Relaxed structures from a DFT study of the aqueous cleavage of the Ti-O bond of Ti(OH)3-OTi(OH)3 (a cluster model of TiO2) by HF; 3 further explicit waters

They can include metastable forms and fragments. Learned potentials proposed many of the starting structures.

The reactants' complex (1 F, 13 H, 10 O and 2 Ti atoms, singlet), relaxed in B3LYP-D4 in a continuum of water:
26
pbc="F F F"
O 2.457 -1.399 0.783
Ti 2.063 -0.27 -0.57
O 1.486 1.295 0.178
O 3.516 0.002 -1.643
O 0.709 -0.99 -1.56
Ti -1.09 -1.138 -1.579
O -1.637 -1.184 0.18
O -1.638 -2.594 -2.534
O -1.811 0.34 -2.335
F 0.102 1.102 2.445
O 0.153 -1.535 2.216
O -0.722 2.46 -0.962
O -1.861 1.277 1.102
H 1.707 -1.609 1.399
H 1.05 1.262 1.072
H 4.358 0.372 -1.33
H -1.026 -1.477 0.906
H -1.461 -3.518 -2.296
H -1.485 1.21 -1.998
H -0.992 1.234 1.766
H -0.051 -2.024 3.028
H 0.141 -0.573 2.456
H 0.178 2.16 -0.678
H -0.67 3.418 -1.102
H -1.559 1.84 0.325
H -1.916 0.338 0.73

The products' complex (1 F, 13 H, 10 O and 2 Ti atoms, singlet), relaxed in B3LYP-D4 in a continuum of water:
26
pbc="F F F"
O -0.274 -3.726 1.654
Ti -0.25 -2.18 0.691
O 0.306 -2.594 -0.967
O -1.96 -1.437 0.632
O 0.82 -0.913 1.407
Ti -1.271 2.138 -0.987
O -2.409 1.053 -0.142
O 0.088 2.469 0.181
O -0.59 1.364 -2.458
F -2.128 3.675 -1.449
O 2.207 0.761 -0.187
O -0.193 1.377 2.624
O 1.327 -0.538 -2.393
H -0.187 -3.772 2.62
H 0.673 -1.9 -1.581
H -2.739 -1.995 0.476
H -2.26 0.1 0.133
H -0.036 2.164 1.126
H 0.095 0.645 -2.516
H 1.431 -0.35 0.856
H 1.555 1.502 -0.113
H 3.072 1.128 0.049
H -1.133 1.292 2.847
H 0.078 0.482 2.316
H 1.932 -0.657 -3.141
H 1.844 -0.086 -1.68

An intermediate (1 F, 13 H, 10 O and 2 Ti atoms, singlet), relaxed in B3LYP-D4 in a continuum of water:
26
pbc="F F F"
O -0.396 0.633 1.93
Ti 0.084 1.803 0.63
O -0.806 3.384 0.754
O 1.907 2.043 0.743
O -0.334 1.04 -0.955
Ti -0.788 -0.551 -1.729
O -0.36 -2.021 -0.798
O 1.313 -0.441 -2.469
O -2.612 -0.532 -1.263
F -1.097 -0.754 -3.528
O 2.914 -0.33 -0.338
O 1.139 -1.635 1.405
O -2.76 -0.521 1.474
H -1.289 0.181 1.831
H -1.285 3.705 1.535
H 2.352 2.902 0.665
H 0.201 -1.986 0.027
H 1.964 -0.412 -1.706
H -3.183 0.164 -1.628
H 1.585 -1.186 -3.027
H 2.724 0.573 0
H 2.439 -0.906 0.3
H 0.643 -0.865 1.772
H 1.222 -2.279 2.124
H -2.763 -0.567 0.483
H -2.814 -1.442 1.77

An intermediate (1 F, 13 H, 10 O and 2 Ti atoms, singlet), relaxed in B3LYP-D4 in a continuum of water:
26
pbc="F F F"
O 0.57 -0.872 -2.589
Ti -0.128 0.296 -1.629
O 0.547 2.019 -2
O -2 0.255 -1.752
O 0.39 0.056 0.227
Ti 0.317 1.307 1.78
O 1.26 2.66 0.462
O -1.256 0.111 2.415
O 1.499 0.89 2.833
F -0.565 2.793 2.46
O -3.174 -0.078 0.684
O 1.982 -3.032 -1.756
O 1.569 -2.198 0.795
H 1.048 2.546 -0.515
H 1.229 2.167 -2.674
H -2.451 -0.334 -2.377
H 1.173 3.605 0.669
H -1.638 0.297 3.287
H -2.772 0.031 -0.217
H 1.453 -2.286 -2.139
H 2.424 -2.05 1.226
H -3.582 -0.958 0.677
H 1.493 -3.837 -1.988
H 1.782 -2.586 -0.094
H 0.861 -0.815 0.457
H -2.029 0.012 1.758
